Relaxed surfaces of Co2LiCdMn4S8 (P-42m)

Miller indices refer to the conventional cell with roughly a = 5.6 Å, c = 10.7 Å. A slab's termination, or an adsorbate's site, needn't be the most stable one. Unless it was free, the lattice is the bulk crystal's, which may come from another functional.

A (103) slab (4 Cd, 8 Co, 4 Li, 16 Mn and 32 S atoms, net moment 52 μB), relaxed in r2SCAN with the first 24 atoms held:
64
Lattice="5.5473 0 0 0 19.7971 0 0 0 26.0282" pbc="T T F"
S 1.271 1.463 10.977
S 4.076 11.445 11.049
Cd 2.774 3.476 11.327
Li 0 13.374 11.327
S 4.076 15.304 11.605
S 1.271 5.488 11.676
Mn 0 17.109 12.003
Mn 2.774 7.308 12.153
S 4.276 19.123 12.354
S 1.472 9.256 12.459
Co 0 1.144 12.829
Co 2.774 11.043 12.829
S 1.472 12.83 13.199
S 4.276 2.962 13.304
Mn 2.774 14.778 13.505
Mn 0 4.976 13.655
S 1.271 16.597 13.982
S 4.076 6.781 14.053
Li 0 8.711 14.331
Cd 2.774 18.61 14.331
S 4.076 10.641 14.609
S 1.271 0.825 14.681
Mn 0 12.446 15.007
Mn 2.774 2.644 15.158
S 1.679 2.075 7.362
S 4.322 12.228 7.375
S 1.252 6.088 7.887
Mn 2.383 4.101 7.984
Mn 5.183 14.111 8.122
S 4.109 16.05 8.055
Li 5.329 18.082 8.447
S 3.953 0.284 8.514
S 1.224 10.232 8.614
Cd 2.418 8.098 8.736
Mn 0.01 1.891 8.956
Mn 2.818 11.911 9.076
S 4.313 3.96 9.333
S 1.507 13.895 9.451
Co 0.03 5.792 9.772
Co 2.785 15.731 9.791
S 1.466 17.52 10.168
S 4.321 7.626 10.287
Mn 2.814 19.476 10.44
Mn 0.045 9.692 10.603
S 4.299 14.458 15.355
S 1.405 4.542 15.501
Co 2.73 6.341 15.858
Co 0.033 16.242 15.881
S 1.279 8.255 16.266
S 4.199 17.983 16.348
Mn 2.708 10.163 16.518
Mn 5.351 0.248 16.584
Co 5.476 10.142 16.631
Cd 2.39 14.105 16.84
Co 2.41 0.746 16.973
S 4.034 2.133 17.099
S 1.19 11.928 17.077
Li 5.341 4.245 17.226
Mn 4.915 7.684 17.549
Mn 2.219 17.783 17.639
S 3.734 5.825 17.801
S 1.046 15.845 17.889
S 4.146 9.72 18.307
S 1.189 19.683 18.489

A (103) slab (4 Cd, 8 Co, 4 Li, 16 Mn and 32 S atoms, net moment 54 μB), relaxed in r2SCAN with the first 27 atoms held:
64
Lattice="5.5473 0 0 0 19.7971 0 0 0 27.549" pbc="T T F"
Mn 2.774 14.778 11.345
Mn 0 4.976 11.496
S 1.271 16.597 11.822
S 4.076 6.781 11.894
Li 0 8.711 12.172
Cd 2.774 18.61 12.172
S 4.076 10.641 12.45
S 1.271 0.825 12.521
Mn 0 12.446 12.848
Mn 2.774 2.644 12.998
S 4.276 14.46 13.199
S 1.472 4.592 13.304
Co 2.774 6.38 13.674
Co 0 16.278 13.674
S 1.472 8.167 14.044
S 4.276 18.096 14.149
Mn 2.774 10.115 14.35
Mn 0 0.313 14.5
S 1.271 11.934 14.827
S 4.076 2.118 14.898
Li 0 4.048 15.176
Cd 2.774 13.946 15.176
S 4.076 5.978 15.454
S 1.271 15.959 15.526
Mn 0 7.783 15.852
Mn 2.774 17.778 16.002
S 4.276 9.797 16.204
S 4.977 3.301 7.707
S 4.256 7.36 8.024
Co 5.13 5.404 8.42
S 0.737 1.859 8.607
Mn 5.211 9.332 8.873
S 4.079 11.278 8.858
Cd 2.797 3.214 9.166
Li 5.293 13.299 9.349
S 3.964 15.253 9.393
S 1.441 5.369 9.601
Mn 2.846 7.236 9.928
Mn 5.139 17.037 10.185
S 4.23 19.156 10.175
S 1.513 9.169 10.269
Co 2.79 11.02 10.612
Co 5.472 1.146 10.652
S 1.48 12.788 11.022
S 4.252 2.956 11.236
S 1.367 19.774 16.559
Co 2.767 1.796 16.747
Co 5.542 11.641 16.721
Mn 2.381 5.749 16.999
Mn 5.471 1.938 17.083
S 1.488 3.592 17.103
S 4.268 13.506 17.176
Mn 0.028 15.505 17.595
Cd 2.368 9.387 17.742
S 1.046 7.334 17.988
S 3.901 17.308 18.051
Mn 2.427 13.193 18.619
Li 5.466 19.099 18.604
S 3.943 1.472 18.715
S 1.126 11.3 18.659
Mn 2.733 19.322 18.817
Co 2.129 16.809 19.382
S 1.174 14.894 19.58
S 1.338 18.554 20.38

A (102) slab (3 Cd, 6 Co, 3 Li, 12 Mn and 24 S atoms, net moment 39 μB), relaxed in r2SCAN with the first 16 atoms held:
48
Lattice="5.5473 0 0 0 15.4293 0 0 0 24.1937" pbc="T T F"
Mn 2.774 1.538 11.045
Cd 2.774 5.457 11.109
S 1.271 7.499 11.06
S 1.472 11.347 11.094
Co 2.774 13.172 11.109
S 1.472 14.997 11.124
S 1.271 3.415 11.158
Mn 2.774 9.376 11.174
S 4.276 1.587 12.925
S 4.076 13.124 12.934
Co 0 3.463 13.037
Li 0 11.177 13.037
Mn 0 14.972 12.973
S 4.276 5.338 13.149
Mn 0 7.382 13.101
S 4.076 9.23 13.14
S 1.153 7.416 7.143
S 1.159 11.521 7.063
S 1.53 15.322 7.135
S 1.371 3.542 7.156
Mn 2.412 5.572 7.633
Cd 2.392 9.492 7.673
Co 2.332 1.72 7.837
Mn 2.442 13.326 7.753
S 4.289 5.553 9.048
S 4.107 1.685 9.078
Mn 0.023 3.536 9.104
Co 0.034 7.443 9.127
Li 0.058 15.184 9.134
Mn 0.018 11.376 9.188
S 4.29 9.318 9.272
S 4.15 13.278 9.307
S 1.342 3.509 14.882
Mn 2.79 12.996 14.913
Cd 2.831 1.482 15.032
S 1.438 7.376 14.991
Co 2.784 9.175 15.006
S 1.48 11.05 14.985
S 1.289 14.868 15.004
Mn 2.818 5.449 15.111
Co 5.061 14.904 16.275
Mn 5.158 11.023 16.353
Mn 5.219 3.444 16.531
Li 5.306 7.178 16.754
S 4.004 9.184 16.856
S 4.127 13.063 16.862
S 4.349 1.353 17.082
S 3.978 5.236 17.135

A (110) slab (3 Cd, 6 Co, 3 Li, 12 Mn and 24 S atoms, net moment 39 μB), relaxed in r2SCAN with the first 16 atoms held:
48
Lattice="7.8451 0 0 0 10.7224 0 0 0 24.3502" pbc="T T F"
S 3.923 1.384 11.113
S 0 6.64 11.156
Mn 1.961 2.77 11.276
Mn 5.884 2.77 11.276
Mn 1.961 7.953 11.276
Mn 5.884 7.953 11.276
S 0 1.384 11.44
S 3.923 6.64 11.396
Co 0 0 13.238
Cd 3.923 0 13.238
S 2.081 4.082 13.238
S 5.764 4.082 13.238
Li 0 5.361 13.238
Co 3.923 5.361 13.238
S 1.798 9.339 13.238
S 6.048 9.339 13.238
S 0 1.337 7.072
S 3.923 6.507 7.1
S 3.923 1.229 7.348
S 0 6.568 7.381
Mn 1.959 2.405 7.741
Mn 5.886 2.405 7.741
Mn 2.038 7.597 7.774
Mn 5.807 7.597 7.774
Cd 0 0.043 9.247
Li 3.923 5.347 9.248
Co 3.923 0.044 9.265
S 1.848 4.104 9.322
S 5.997 4.104 9.322
Co 0 5.383 9.283
S 2.121 9.371 9.332
S 5.724 9.371 9.332
S 0 1.417 15.008
S 3.923 6.649 15.074
Mn 1.957 2.812 15.241
Mn 5.888 2.812 15.241
S 3.923 1.429 15.347
S 0 6.707 15.345
Mn 1.998 8.006 15.262
Mn 5.847 8.006 15.262
Co 0 4.898 16.549
Cd 0 10.364 16.757
Co 3.923 10.453 16.796
Li 3.923 5.199 16.965
S 1.836 4.018 17.194
S 6.01 4.018 17.194
S 2.125 9.252 17.263
S 5.72 9.252 17.263

A (112) slab (4 Cd, 8 Co, 4 Li, 16 Mn and 32 S atoms, net moment 52 μB), relaxed in r2SCAN with the first 20 atoms held:
64
Lattice="7.8451 0 0 0 13.2859 0 0 0 27.0428" pbc="T T F"
S 0 1.955 12.544
S 0 8.709 12.571
S 3.923 1.814 12.738
S 2.125 5.221 12.652
S 5.72 5.221 12.652
S 2.081 11.948 12.714
S 5.764 11.948 12.714
S 3.923 8.516 12.835
Mn 1.961 2.944 13.416
Mn 5.884 2.944 13.416
Cd 0 6.337 13.469
Co 3.923 6.337 13.469
Mn 1.961 9.731 13.521
Mn 5.884 9.731 13.521
Li 0 12.98 13.469
Co 3.923 12.98 13.469
S 3.923 6.393 15.736
S 3.923 12.925 15.71
S 1.798 2.904 15.817
S 6.048 2.904 15.817
Mn 5.892 2.991 8.675
S 4.048 4.251 9.295
S 3.875 11.123 9.415
S 7.8 4.058 9.535
S 6.048 7.647 9.531
S 1.754 0.838 9.621
S 5.976 0.907 9.572
S 1.763 7.508 9.58
S 0.01 10.786 9.732
Mn 2.01 5.281 10.206
Cd 3.867 8.76 10.211
Co 0.009 1.89 10.313
Li 3.762 1.929 10.343
Mn 5.899 5.494 10.296
Co 0.009 8.65 10.28
Mn 5.876 11.895 10.337
Mn 1.92 11.986 10.356
Li 3.927 10.646 15.545
S 7.813 12.739 15.874
S 7.842 6.181 16.023
S 1.898 9.642 15.985
S 5.934 9.613 15.993
Mn 1.928 0.642 16.481
Mn 5.881 0.654 16.549
Co 7.827 10.607 16.617
Cd 3.962 4.033 16.69
Co 7.84 3.989 16.702
Mn 1.965 7.339 16.755
Mn 5.871 7.311 16.824
Mn 5.688 11.049 18.24
Mn 2.137 11.109 18.19
S 2.132 0.193 18.863
S 5.713 0.161 18.917
S 0.009 10.448 18.907
S 7.692 3.872 18.984
Cd 0.001 1.446 19.09
Co 3.93 1.469 19.138
S 5.826 6.986 19.105
S 2.046 7.071 19.137
Co 4.014 8.098 19.099
S 3.975 3.644 19.199
Mn 1.955 4.725 19.22
Li 7.798 8.17 19.548
S 3.88 10.252 19.465

A (102) slab (6 Cd, 12 Co, 6 Li, 24 Mn and 48 S atoms, net moment 78 μB), relaxed in r2SCAN with the first 48 atoms held:
96
Lattice="11.0947 0 0 0 15.4293 0 0 0 26.0737" pbc="T T F"
Mn 2.774 1.538 11.045
Mn 8.321 1.538 11.045
Cd 2.774 5.457 11.109
Cd 8.321 5.457 11.109
S 1.271 7.499 11.06
S 6.818 7.499 11.06
S 1.472 11.347 11.094
S 7.019 11.347 11.094
Co 2.774 13.172 11.109
Co 8.321 13.172 11.109
S 1.472 14.997 11.124
S 7.019 14.997 11.124
S 1.271 3.415 11.158
S 6.818 3.415 11.158
Mn 2.774 9.376 11.174
Mn 8.321 9.376 11.174
S 4.276 1.587 12.925
S 9.824 1.587 12.925
S 4.076 13.124 12.934
S 9.623 13.124 12.934
Co 0 3.463 13.037
Co 5.547 3.463 13.037
Li 0 11.177 13.037
Li 5.547 11.177 13.037
Mn 0 14.972 12.973
Mn 5.547 14.972 12.973
S 4.276 5.338 13.149
S 9.824 5.338 13.149
Mn 0 7.382 13.101
Mn 5.547 7.382 13.101
S 4.076 9.23 13.14
S 9.623 9.23 13.14
S 1.271 3.51 14.915
S 6.818 3.51 14.915
S 1.472 7.358 14.95
S 7.019 7.358 14.95
Mn 2.774 12.978 14.9
Mn 8.321 12.978 14.9
Cd 2.774 1.468 14.964
Cd 8.321 1.468 14.964
Mn 2.774 5.387 15.029
Mn 8.321 5.387 15.029
Co 2.774 9.183 14.964
Co 8.321 9.183 14.964
S 1.472 11.008 14.979
S 7.019 11.008 14.979
S 1.271 14.855 15.014
S 6.818 14.855 15.014
S 1.013 7.624 7.211
S 1.211 3.614 7.272
S 0.94 11.846 7.428
S 1.257 15.406 7.369
Cd 2.095 9.748 7.803
Co 2.16 1.8 7.911
Mn 1.994 5.696 7.886
Li 10.085 0.04 8.222
S 9.108 1.995 8.916
S 4.184 5.623 8.899
Mn 1.331 13.716 8.915
S 4.086 1.67 8.998
S 9.84 5.62 9.112
S 3.835 13.32 9.133
Mn 10.842 3.521 9.166
Co 10.989 7.505 9.215
S 4.211 9.421 9.178
S 9.675 9.278 9.28
Mn 10.799 11.297 9.348
Mn 5.28 3.6 9.442
S 9.769 13.363 9.4
Li 5.375 15.104 9.398
Co 5.204 7.49 9.564
Mn 5.066 11.53 9.857
Mn 10.613 10.824 16.216
Co 10.751 14.864 16.509
Mn 10.827 3.325 16.632
Li 10.922 7.25 16.676
S 4.222 8.991 16.674
Mn 5.251 11.058 16.726
S 4.128 13.077 16.793
Mn 5.295 3.404 16.908
S 9.382 9.034 16.941
S 9.758 12.933 16.896
Co 5.442 14.849 16.859
S 4.293 1.305 16.962
S 9.633 5.255 17.075
S 9.731 1.302 17.175
S 3.561 4.93 17.157
Mn 6.878 8.638 17.159
Li 4.538 6.885 17.851
Mn 7.541 1.229 18.187
Co 7.707 5.125 18.163
Cd 7.642 12.607 18.271
S 6.488 10.508 18.646
S 6.804 6.948 18.704
S 6.759 3.311 18.802
S 6.56 14.73 18.863
